Relaxed structures from a DFT study of an O dangling bond (backed by one Si) near the interface of SiO2 on Si(111) (model 2)

They can include metastable forms and reference structures, such as a clean host or a free molecule. Learned potentials proposed many of the starting structures, and made any amorphous part.

A periodic cell (H3O84Si183, charge +1, net moment 2 μB), relaxed in r2SCAN:
270
Lattice="11.5491 0 0 0 13.3358 0 0.6041 -0.0856 30.1759" pbc="T T T"
Si 4.111 0.003 0.727
Si 9.826 3.314 0.745
Si 0.022 0.026 0.842
Si 2.171 3.241 0.775
Si 3.992 6.662 0.812
Si 5.962 9.883 0.833
Si 0.186 6.858 0.869
Si 6.025 3.298 0.954
Si 7.864 6.606 0.991
Si 9.932 9.927 1.039
Si 1.991 9.979 0.956
Si 7.814 0.016 1.119
Si 2.067 5.524 1.515
Si 2.087 12.281 1.472
Si 9.875 5.559 1.597
Si 3.992 8.876 1.622
Si 0.232 2.217 1.656
Si 4.088 2.178 1.667
Si 5.913 5.532 1.684
Si 7.919 8.848 1.691
Si 5.912 12.121 1.686
Si 9.768 12.176 1.748
Si 7.953 2.249 1.798
Si 0.218 8.89 2.051
Si 2.094 5.519 3.93
Si 2.102 12.23 3.903
Si 0.205 2.206 4.019
Si 4.046 2.182 4.023
Si 5.93 5.538 4.033
Si 9.838 5.541 3.98
Si 4.021 8.875 3.998
Si 7.894 8.876 4.047
Si 5.923 12.168 4.038
Si 7.903 2.226 4.116
Si 9.797 12.196 4.085
Si 0.195 8.867 4.314
Si 2.122 1.077 4.808
Si 5.966 1.07 4.823
Si 9.832 1.095 4.847
Si 0.194 4.427 4.806
Si 4.01 4.418 4.796
Si 7.892 4.466 4.822
Si 2.152 7.711 4.849
Si 5.949 7.768 4.807
Si 3.986 11.096 4.801
Si 7.866 11.089 4.845
Si 9.782 7.73 4.885
Si 0.209 11.145 4.858
Si 2.118 1.072 7.178
Si 5.957 1.073 7.179
Si 9.822 1.085 7.199
Si 0.195 4.417 7.169
Si 4.022 4.418 7.165
Si 7.886 4.445 7.179
Si 2.136 7.731 7.196
Si 9.79 7.74 7.227
Si 5.951 7.764 7.172
Si 0.201 11.123 7.203
Si 4.015 11.096 7.164
Si 7.877 11.09 7.19
Si 5.96 3.307 7.944
Si 0.195 -0.009 8.012
Si 2.113 3.295 7.968
Si 9.81 3.316 7.96
Si 0.194 6.636 7.968
Si 4.049 6.635 7.988
Si 7.859 6.651 8.006
Si 2.112 9.973 7.961
Si 5.947 9.989 7.961
Si 9.816 9.988 7.96
Si 4.039 13.307 7.995
Si 7.885 13.311 7.979
Si 2.118 3.282 10.328
Si 5.962 3.302 10.308
Si 9.809 3.303 10.316
Si 11.742 6.636 10.319
Si 4.032 6.65 10.338
Si 2.115 9.986 10.309
Si 5.961 9.991 10.318
Si 9.816 9.988 10.316
Si 7.877 13.302 10.337
Si 11.734 -0.027 10.36
Si 7.859 6.648 10.354
Si 4.046 13.304 10.363
Si 4.056 2.198 11.146
Si 7.888 2.189 11.115
Si 11.731 2.193 11.131
Si 2.117 5.507 11.102
Si 5.935 5.516 11.122
Si 9.805 5.531 11.084
Si 4.041 8.894 11.11
Si 7.891 8.886 11.112
Si 11.747 8.871 11.089
Si 2.115 12.197 11.14
Si 9.8 12.202 11.142
Si 5.968 12.191 11.178
Si 2.11 5.49 13.448
Si 9.796 5.527 13.421
Si 11.759 8.873 13.432
Si 4.072 2.195 13.517
Si 7.891 2.183 13.474
Si 11.724 2.18 13.485
Si 5.903 5.518 13.466
Si 4.04 8.927 13.46
Si 7.902 8.882 13.466
Si 2.105 12.202 13.498
Si 9.783 12.201 13.503
Si 5.975 12.176 13.561
Si 7.859 4.428 14.186
Si 11.709 4.408 14.22
Si 2.151 7.73 14.16
Si 5.955 7.765 14.175
Si 9.845 7.751 14.191
Si 2.131 1.099 14.257
Si 6 1.068 14.338
Si 9.806 1.085 14.334
Si 11.715 11.094 14.261
Si 4.006 4.408 14.361
Si 4.014 11.136 14.382
Si 7.911 11.063 14.386
Si 7.804 4.46 16.505
Si 2.192 7.695 16.475
Si 9.908 7.723 16.519
Si 5.957 7.791 16.494
Si 2.135 1.108 16.604
Si 11.664 4.398 16.554
Si 11.693 11.084 16.611
Si 6.062 1.06 16.713
Si 9.786 1.084 16.721
Si 3.974 4.388 16.764
Si 7.945 10.997 16.784
Si 3.984 11.18 16.787
Si 7.914 6.702 17.202
Si 11.844 6.6 17.294
Si 2.035 9.886 17.287
Si 11.781 -0.004 17.389
Si 5.975 3.311 17.423
Si 9.68 3.384 17.376
Si 4.118 6.663 17.416
Si 5.915 9.969 17.385
Si 1.96 3.293 17.466
Si 9.908 9.835 17.54
Si 4.077 0.167 17.57
Si 7.945 13.205 17.615
O 7.89 6.795 18.831
H 6.097 3.365 18.909
O 1.686 9.523 18.866
O 11.882 0.081 19.03
O 9.429 3.639 18.988
O 1.639 3.217 19.083
O 4.262 6.842 19.051
O 4.167 0.672 19.15
Si 0.55 6.656 19.624
Si 5.57 9.778 19.678
Si 10.172 9.117 19.836
Si 8.245 -0.042 20.003
O 3.989 9.832 20.009
O 2.12 11.739 19.998
O 9.073 1.316 20.137
O 10.983 7.731 20.088
O 1.98 7.17 20.201
Si 7.601 7.613 20.178
O 6.184 8.379 20.208
Si 2.414 10.156 20.177
O 11.861 5.18 20.273
Si 1.169 12.995 20.347
Si 9.526 2.826 20.387
Si 0.834 3.64 20.433
O 8.683 8.8 20.392
Si 3.501 6.698 20.475
O 6.28 10.996 20.466
Si 3.807 0.708 20.745
O 9.12 12.122 20.72
O 11.092 2.742 20.767
O 10.875 10.244 20.764
O 6.88 0.107 20.882
O 2.193 0.787 20.872
O 3.547 5.136 20.876
O 7.594 6.464 21.289
Si 5.947 12.24 21.442
O 4.394 12.665 21.359
O 8.576 3.468 21.511
H 1.927 9.646 21.451
Si 10.423 11.599 21.529
O 11.639 12.661 21.485
O 4.461 1.898 21.622
O 1.818 3.412 21.692
O 4.091 7.481 21.755
Si 2.847 4.535 22.212
O 1.885 5.692 22.854
Si 7.59 6.47 22.896
O 6.506 2.712 23.046
Si 7.941 3.465 23.008
O 5.088 9.503 23.009
O 6.251 11.886 22.977
Si 4.891 2.551 23.058
Si 4.823 7.909 23.126
O 10.191 11.3 23.088
O 4.022 3.941 23.154
O 8.927 7.247 23.332
O 6.229 7.168 23.392
O 7.633 4.975 23.462
O 11.047 4.568 23.652
Si 0.684 5.649 23.944
Si 5.926 10.587 23.876
O 9.064 2.854 24.018
O 11.461 7.081 24.161
O 7.355 9.942 24.252
O 4.507 1.695 24.373
O 3.905 7.577 24.423
Si 10.475 3.39 24.64
Si 9.905 7.385 24.602
Si 10.674 11.581 24.61
O 11.615 2.252 24.665
O 11.335 13.043 24.764
O 11.803 10.524 25.113
O 5.023 11.02 25.138
O 2.248 0.778 25.249
O 9.604 8.85 25.202
O 1.468 5.115 25.259
Si 0.633 0.94 25.403
Si 8.457 9.966 25.424
O 9.299 11.36 25.473
Si 3.691 1.366 25.737
O 9.457 6.34 25.74
Si 3.891 7.533 26.044
O 10.257 3.94 26.158
O 2.594 10.776 26.216
Si 4.171 10.518 26.423
Si 1.029 10.555 26.536
O 4.604 0.364 26.632
O 4.884 6.412 26.646
O 2.396 7.187 26.552
O 3.435 2.662 26.678
Si 1.583 5.798 26.718
O 4.388 8.94 26.65
O 7.558 9.745 26.759
Si 10.175 5.402 26.852
O 11.896 1.03 26.991
O 11.624 6.026 27.208
O 0.745 9.203 27.401
O 12.021 11.783 27.416
O 6.964 12.776 27.556
O 2.365 4.831 27.726
O 4.733 11.332 27.698
O 9.737 13.098 27.66
Si 5.341 12.833 27.786
Si 11.338 13.164 27.907
Si 3.418 3.635 27.958
Si 5.302 5.876 28.111
O 4.893 4.302 28.174
O 9.332 5.543 28.208
O 6.869 6.138 28.297
Si 7.863 9.603 28.338
Si 8.381 12.562 28.343
O 8.641 8.179 28.482
O 8.636 10.986 28.726
Si 8.311 6.608 28.863
Si 0.79 8.959 28.995
O 4.969 0.05 29.273
O 2.958 2.896 29.328
O 4.548 6.645 29.334
O 11.818 0.029 29.428
O 10.595 3.065 29.376
O 6.586 9.58 29.354
O 0.801 7.392 29.489
O 2.167 9.664 29.543
H 6.725 3.166 29.648
O 11.024 9.688 29.638
O 8.24 0.101 29.682

A periodic cell (H3O84Si183, charge -1), relaxed in HSE06:
270
Lattice="11.5491 0 0 0 13.3358 0 0.6041 -0.0856 30.1759" pbc="T T T"
Si 9.86 3.312 0.703
Si 4.111 0.007 0.769
Si 2.173 3.243 0.815
Si 0.053 0.038 0.88
Si 3.995 6.658 0.859
Si 0.172 6.858 0.913
Si 5.969 9.909 0.873
Si 6.039 3.293 0.997
Si 7.869 6.623 1.03
Si 2.005 9.977 1.006
Si 9.942 9.943 1.085
Si 7.825 0.041 1.167
Si 2.057 5.527 1.542
Si 2.085 12.273 1.497
Si 0.193 2.245 1.647
Si 9.854 5.531 1.595
Si 4 8.875 1.646
Si 4.086 2.193 1.68
Si 5.915 5.531 1.705
Si 7.915 8.862 1.71
Si 5.915 12.143 1.713
Si 7.985 2.282 1.806
Si 9.777 12.195 1.766
Si 0.219 8.889 2.081
Si 2.105 12.234 3.924
Si 0.213 2.206 4.011
Si 4.048 2.183 4.037
Si 2.093 5.522 3.951
Si 9.839 5.544 3.981
Si 4.027 8.878 4.02
Si 7.908 2.231 4.124
Si 5.935 5.541 4.052
Si 7.898 8.883 4.065
Si 5.925 12.177 4.062
Si 9.802 12.206 4.103
Si 0.197 8.87 4.343
Si 2.116 1.082 4.817
Si 5.969 1.08 4.832
Si 0.188 4.422 4.807
Si 4.01 4.418 4.805
Si 7.896 4.467 4.832
Si 5.952 7.77 4.821
Si 3.987 11.099 4.812
Si 9.838 1.105 4.85
Si 2.152 7.713 4.862
Si 9.781 7.726 4.892
Si 0.208 11.149 4.871
Si 7.867 11.095 4.854
Si 2.122 1.074 7.182
Si 5.96 1.077 7.185
Si 9.827 1.09 7.201
Si 0.197 4.418 7.169
Si 4.026 4.42 7.171
Si 7.89 4.448 7.186
Si 2.14 7.734 7.206
Si 9.791 7.742 7.232
Si 5.955 7.767 7.182
Si 0.203 11.127 7.213
Si 4.019 11.099 7.173
Si 7.881 11.095 7.197
Si 5.961 3.31 7.946
Si 0.195 -0.006 8.013
Si 7.887 -0.021 7.977
Si 2.113 3.295 7.966
Si 9.811 3.317 7.961
Si 0.193 6.636 7.965
Si 4.049 6.636 7.99
Si 7.86 6.653 8.008
Si 2.112 9.975 7.962
Si 5.948 9.991 7.962
Si 9.816 9.989 7.96
Si 4.04 13.309 7.995
Si 2.122 3.284 10.325
Si 5.967 3.304 10.308
Si 9.815 3.305 10.315
Si 11.746 6.637 10.315
Si 4.036 6.651 10.338
Si 2.119 9.987 10.308
Si 5.966 9.993 10.317
Si 9.82 9.988 10.315
Si 7.882 13.305 10.333
Si 4.051 -0.03 10.361
Si 11.738 -0.024 10.36
Si 7.863 6.65 10.354
Si 4.057 2.197 11.138
Si 7.889 2.189 11.107
Si 11.732 2.195 11.124
Si 2.116 5.506 11.09
Si 5.935 5.517 11.113
Si 9.806 5.532 11.072
Si 4.041 8.895 11.099
Si 7.89 8.886 11.105
Si 11.747 8.87 11.078
Si 2.116 12.198 11.13
Si 9.8 12.203 11.13
Si 5.971 12.191 11.167
Si 2.113 5.489 13.435
Si 9.801 5.528 13.408
Si 4.048 8.925 13.448
Si 11.766 8.871 13.421
Si 4.08 2.195 13.508
Si 7.898 2.183 13.465
Si 11.732 2.181 13.477
Si 5.91 5.518 13.455
Si 7.907 8.88 13.459
Si 2.113 12.204 13.486
Si 5.983 12.177 13.548
Si 9.791 12.202 13.491
Si 2.154 7.726 14.135
Si 2.134 1.097 14.239
Si 7.859 4.427 14.161
Si 11.705 4.408 14.201
Si 9.845 7.75 14.17
Si 5.953 7.763 14.16
Si 11.718 11.091 14.235
Si 6.004 1.065 14.322
Si 9.809 1.083 14.316
Si 4.006 4.406 14.336
Si 4.016 11.134 14.357
Si 7.914 11.062 14.366
Si 2.207 7.694 16.449
Si 11.665 4.398 16.536
Si 7.812 4.457 16.479
Si 9.916 7.721 16.498
Si 5.965 7.784 16.481
Si 2.151 1.11 16.586
Si 11.708 11.083 16.582
Si 6.076 1.056 16.699
Si 9.804 1.081 16.703
Si 3.98 4.384 16.734
Si 7.958 10.996 16.762
Si 3.997 11.182 16.76
Si 7.918 6.696 17.174
Si 2.046 9.883 17.248
Si 11.85 6.603 17.259
Si 11.795 -0.012 17.36
Si 1.958 3.292 17.428
Si 5.976 3.309 17.387
Si 9.674 3.375 17.35
Si 4.118 6.653 17.394
Si 5.921 9.969 17.35
Si 4.086 0.161 17.546
Si 9.917 9.834 17.505
Si 7.96 13.2 17.594
O 7.903 6.771 18.806
O 1.704 9.52 18.83
H 6.092 3.369 18.872
O 11.907 0.055 19.003
O 1.636 3.226 19.048
O 9.398 3.614 18.965
O 4.246 6.815 19.037
O 4.179 0.653 19.136
Si 0.551 6.659 19.586
Si 5.584 9.764 19.637
Si 10.176 9.116 19.799
O 4.006 9.818 19.975
O 2.144 11.722 19.982
Si 8.26 13.273 19.987
O 9.076 1.298 20.134
Si 7.612 7.601 20.14
O 10.988 7.733 20.051
Si 2.433 10.14 20.139
O 11.856 5.184 20.235
O 1.975 7.161 20.19
O 6.194 8.362 20.162
O 8.688 8.79 20.349
Si 1.187 12.973 20.318
Si 9.514 2.814 20.363
Si 0.826 3.647 20.387
Si 3.494 6.693 20.463
O 6.29 10.968 20.451
Si 3.82 0.682 20.726
O 11.082 2.755 20.729
O 9.137 12.117 20.725
O 10.868 10.228 20.753
O 6.893 0.073 20.865
O 2.209 0.761 20.854
O 3.544 5.14 20.888
O 7.61 6.468 21.266
O 4.41 12.64 21.336
H 1.942 9.625 21.41
Si 5.959 12.21 21.422
O 8.568 3.436 21.504
Si 10.441 11.585 21.522
O 11.66 12.638 21.456
O 4.462 1.859 21.63
O 1.803 3.409 21.649
O 4.082 7.483 21.742
Si 2.825 4.519 22.2
O 1.859 5.659 22.858
Si 7.588 6.46 22.87
O 6.488 2.704 23.041
Si 7.927 3.449 22.995
O 5.083 9.485 23.022
O 6.251 11.859 22.958
Si 4.876 2.529 23.06
O 3.991 3.906 23.138
Si 4.817 7.893 23.117
O 10.238 11.293 23.085
O 8.914 7.229 23.333
O 7.618 4.964 23.424
O 6.223 7.15 23.356
O 11.028 4.545 23.669
Si 0.661 5.628 23.95
Si 5.907 10.583 23.88
O 9.037 2.851 24.023
O 11.442 7.064 24.145
O 7.328 9.949 24.289
O 4.505 1.697 24.393
O 3.917 7.545 24.418
Si 9.893 7.375 24.601
Si 10.693 11.568 24.617
O 11.57 2.232 24.696
Si 10.444 3.38 24.663
O 11.365 13.024 24.771
O 11.799 10.503 25.148
O 4.977 11.04 25.11
O 9.584 8.845 25.184
O 2.244 0.813 25.271
O 1.445 5.105 25.262
Si 0.626 0.934 25.43
Si 8.452 9.969 25.439
O 9.303 11.357 25.452
O 9.463 6.337 25.742
Si 3.692 1.382 25.765
Si 3.878 7.535 26.04
O 10.215 3.943 26.168
O 2.571 10.823 26.243
Si 4.146 10.545 26.412
O 2.38 7.178 26.52
O 4.345 8.964 26.609
Si 1.015 10.56 26.579
O 4.6 0.376 26.655
O 3.452 2.675 26.705
Si 1.573 5.79 26.718
O 4.878 6.453 26.683
O 7.579 9.758 26.784
Si 10.158 5.402 26.874
O 11.893 1.015 27.013
O 11.618 6.005 27.215
O 11.976 11.783 27.43
O 0.768 9.214 27.453
O 6.957 12.805 27.59
O 2.376 4.839 27.716
O 4.746 11.339 27.676
O 9.726 13.121 27.699
Si 5.335 12.843 27.815
Si 3.429 3.653 27.985
Si 11.326 13.171 27.952
Si 5.299 5.902 28.145
O 4.902 4.326 28.169
O 9.311 5.593 28.209
O 6.86 6.178 28.321
Si 7.861 9.63 28.373
Si 8.372 12.59 28.387
O 8.627 8.207 28.522
O 8.633 11.012 28.741
Si 8.3 6.637 28.904
Si 0.8 8.965 29.054
O 4.943 0.026 29.299
O 10.468 3.107 29.334
O 2.972 2.936 29.354
O 4.542 6.639 29.376
O 6.586 9.623 29.385
O 11.839 0.009 29.456
O 0.802 7.398 29.528
O 2.178 9.664 29.59
O 8.224 0.108 29.727
H 6.712 3.181 29.688
O 11.034 9.697 29.68

A periodic cell (H3O84Si183, charge +1), relaxed in HSE06:
270
Lattice="11.5491 0 0 0 13.3358 0 0.6041 -0.0856 30.1759" pbc="T T T"
Si 4.102 0 0.734
Si 9.808 3.306 0.74
Si 11.551 0.041 0.85
Si 2.179 3.254 0.783
Si 3.996 6.667 0.834
Si 5.964 9.881 0.844
Si 0.19 6.867 0.892
Si 6.025 3.303 0.971
Si 7.872 6.592 0.996
Si 1.987 9.987 0.988
Si 7.802 0.022 1.139
Si 9.932 9.927 1.058
Si 2.087 12.298 1.509
Si 2.08 5.533 1.554
Si 9.895 5.566 1.633
Si 4.002 8.883 1.65
Si 0.253 2.233 1.678
Si 4.101 2.176 1.684
Si 5.925 5.536 1.714
Si 7.931 8.839 1.713
Si 5.913 12.12 1.712
Si 7.959 2.258 1.825
Si 9.769 12.182 1.774
Si 0.225 8.9 2.084
Si 2.099 12.236 3.926
Si 0.206 2.209 4.029
Si 4.047 2.185 4.035
Si 2.096 5.523 3.957
Si 9.842 5.541 4.004
Si 4.022 8.88 4.019
Si 7.903 2.231 4.136
Si 5.933 5.543 4.056
Si 7.891 8.876 4.062
Si 5.919 12.17 4.057
Si 9.796 12.201 4.105
Si 0.193 8.869 4.341
Si 2.132 1.081 4.832
Si 5.971 1.073 4.843
Si 0.202 4.431 4.835
Si 4.016 4.421 4.82
Si 7.897 4.471 4.845
Si 5.951 7.772 4.832
Si 3.987 11.1 4.826
Si 9.838 1.1 4.867
Si 2.158 7.716 4.873
Si 9.783 7.736 4.91
Si 7.868 11.091 4.864
Si 0.21 11.153 4.881
Si 2.119 1.077 7.195
Si 5.958 1.076 7.194
Si 9.825 1.089 7.214
Si 0.199 4.418 7.191
Si 4.026 4.419 7.183
Si 7.89 4.448 7.198
Si 2.138 7.735 7.215
Si 9.789 7.741 7.246
Si 5.952 7.768 7.19
Si 0.201 11.126 7.221
Si 4.015 11.099 7.184
Si 7.877 11.092 7.204
Si 0.197 -0.006 8.025
Si 7.888 -0.023 7.989
Si 2.118 3.297 7.985
Si 5.964 3.31 7.958
Si 9.813 3.318 7.976
Si 0.195 6.64 7.981
Si 4.05 6.637 8.001
Si 7.858 6.654 8.02
Si 2.113 9.976 7.975
Si 5.947 9.992 7.974
Si 9.816 9.992 7.972
Si 4.043 13.309 8.007
Si 2.122 3.284 10.341
Si 5.966 3.304 10.318
Si 9.813 3.304 10.327
Si 11.744 6.638 10.328
Si 4.034 6.652 10.347
Si 2.117 9.988 10.32
Si 5.963 9.993 10.327
Si 9.818 9.989 10.325
Si 7.88 13.305 10.343
Si 4.049 -0.029 10.372
Si 11.737 -0.024 10.37
Si 7.86 6.65 10.364
Si 7.889 2.189 11.118
Si 11.732 2.196 11.135
Si 2.116 5.508 11.102
Si 5.934 5.518 11.122
Si 9.805 5.533 11.083
Si 4.041 8.896 11.109
Si 7.89 8.887 11.114
Si 11.746 8.873 11.089
Si 2.116 12.199 11.14
Si 9.8 12.204 11.141
Si 4.059 2.198 11.15
Si 5.97 12.192 11.178
Si 2.112 5.49 13.445
Si 9.799 5.529 13.418
Si 11.764 8.873 13.43
Si 4.079 2.195 13.518
Si 7.896 2.183 13.474
Si 11.729 2.181 13.486
Si 5.907 5.519 13.463
Si 4.045 8.926 13.456
Si 7.905 8.881 13.466
Si 2.11 12.204 13.495
Si 9.788 12.203 13.5
Si 5.98 12.178 13.557
Si 2.152 7.728 14.142
Si 2.133 1.099 14.246
Si 7.857 4.428 14.168
Si 11.705 4.409 14.207
Si 5.952 7.764 14.165
Si 9.844 7.751 14.177
Si 11.716 11.092 14.244
Si 6.003 1.066 14.33
Si 9.808 1.084 14.324
Si 4.005 4.407 14.345
Si 4.015 11.136 14.365
Si 7.913 11.063 14.374
Si 11.663 4.399 16.539
Si 7.808 4.458 16.485
Si 2.203 7.694 16.455
Si 9.914 7.721 16.504
Si 5.963 7.787 16.484
Si 2.147 1.109 16.591
Si 11.703 11.083 16.591
Si 6.074 1.057 16.703
Si 9.799 1.082 16.709
Si 3.978 4.384 16.741
Si 7.955 10.996 16.768
Si 3.994 11.182 16.765
Si 7.916 6.698 17.177
Si 11.848 6.603 17.263
Si 2.044 9.884 17.253
Si 11.791 -0.011 17.365
Si 1.956 3.293 17.432
Si 5.974 3.309 17.393
Si 9.673 3.378 17.352
Si 4.118 6.654 17.395
Si 5.919 9.971 17.354
Si 4.084 0.161 17.546
Si 9.913 9.834 17.511
Si 7.956 13.201 17.595
O 7.899 6.775 18.806
O 1.703 9.52 18.832
H 6.091 3.369 18.878
O 11.902 0.059 19.005
O 1.633 3.224 19.049
O 9.406 3.623 18.964
O 4.249 6.819 19.033
O 4.176 0.654 19.132
Si 0.551 6.657 19.592
Si 5.581 9.768 19.643
Si 10.173 9.113 19.806
Si 8.257 -0.055 19.986
O 4.003 9.823 19.975
O 2.141 11.726 19.977
O 9.073 1.306 20.121
Si 7.607 7.601 20.142
O 10.987 7.731 20.054
Si 2.43 10.144 20.142
O 11.856 5.183 20.238
O 1.977 7.16 20.186
O 6.191 8.366 20.163
Si 1.185 12.976 20.32
Si 9.516 2.818 20.361
Si 0.825 3.646 20.391
O 8.685 8.786 20.355
Si 3.496 6.692 20.458
O 6.29 10.973 20.451
Si 3.817 0.685 20.722
O 11.081 2.754 20.733
O 9.136 12.122 20.715
O 10.866 10.229 20.753
O 6.892 0.081 20.864
O 2.207 0.765 20.853
O 3.548 5.138 20.879
O 7.598 6.464 21.265
O 4.408 12.646 21.336
H 1.94 9.63 21.414
Si 5.957 12.217 21.419
O 8.568 3.442 21.5
Si 10.438 11.589 21.513
O 11.659 12.639 21.459
O 4.463 1.866 21.619
O 1.804 3.409 21.651
O 4.084 7.481 21.738
Si 2.832 4.519 22.192
O 1.869 5.664 22.851
Si 7.583 6.459 22.867
Si 4.88 2.534 23.046
O 6.491 2.706 23.038
Si 7.928 3.452 22.989
O 5.081 9.487 23.018
O 6.249 11.866 22.957
O 3.995 3.91 23.136
Si 4.818 7.894 23.108
O 10.223 11.299 23.078
O 8.912 7.232 23.324
O 7.622 4.965 23.43
O 6.221 7.151 23.363
O 11.029 4.553 23.655
Si 0.665 5.633 23.931
Si 5.909 10.584 23.867
O 9.04 2.851 24.016
O 11.447 7.067 24.137
O 7.33 9.947 24.277
O 4.507 1.695 24.38
O 3.913 7.551 24.412
Si 10.447 3.384 24.642
Si 9.897 7.382 24.581
Si 10.684 11.576 24.602
O 11.58 2.242 24.684
O 11.354 13.03 24.773
O 11.797 10.517 25.138
O 4.992 11.034 25.113
O 9.596 8.851 25.171
O 2.242 0.808 25.263
O 1.441 5.108 25.253
Si 0.626 0.941 25.41
Si 8.459 9.969 25.417
O 9.302 11.36 25.453
Si 3.693 1.378 25.74
O 9.466 6.356 25.739
Si 3.88 7.535 26.028
O 10.226 3.947 26.154
O 2.578 10.817 26.237
Si 4.153 10.535 26.403
O 2.387 7.176 26.528
O 4.596 0.372 26.644
O 4.349 8.956 26.618
Si 1.021 10.565 26.557
O 3.455 2.666 26.694
Si 1.573 5.791 26.703
O 4.88 6.446 26.67
Si 10.169 5.408 26.845
O 7.59 9.749 26.772
O 11.891 1.018 26.999
O 11.623 6.007 27.219
O 0.766 9.214 27.433
O 11.993 11.776 27.444
O 6.955 12.798 27.583
O 2.37 4.835 27.71
O 4.743 11.332 27.677
O 9.725 13.108 27.685
Si 5.33 12.835 27.788
Si 11.326 13.166 27.918
Si 3.427 3.651 27.958
Si 5.298 5.896 28.124
O 4.897 4.322 28.177
O 9.32 5.567 28.196
O 6.86 6.163 28.322
Si 7.865 9.617 28.351
Si 8.37 12.578 28.364
O 8.634 8.195 28.524
O 8.621 11.004 28.75
Si 8.309 6.619 28.867
Si 0.798 8.968 29.023
O 4.945 0.025 29.284
O 2.968 2.933 29.341
O 11.814 0.035 29.44
O 10.54 3.097 29.383
O 4.548 6.642 29.363
O 6.588 9.594 29.371
O 0.808 7.403 29.521
O 2.167 9.672 29.583
O 8.235 0.108 29.708
H 6.721 3.174 29.666
O 11.028 9.688 29.665
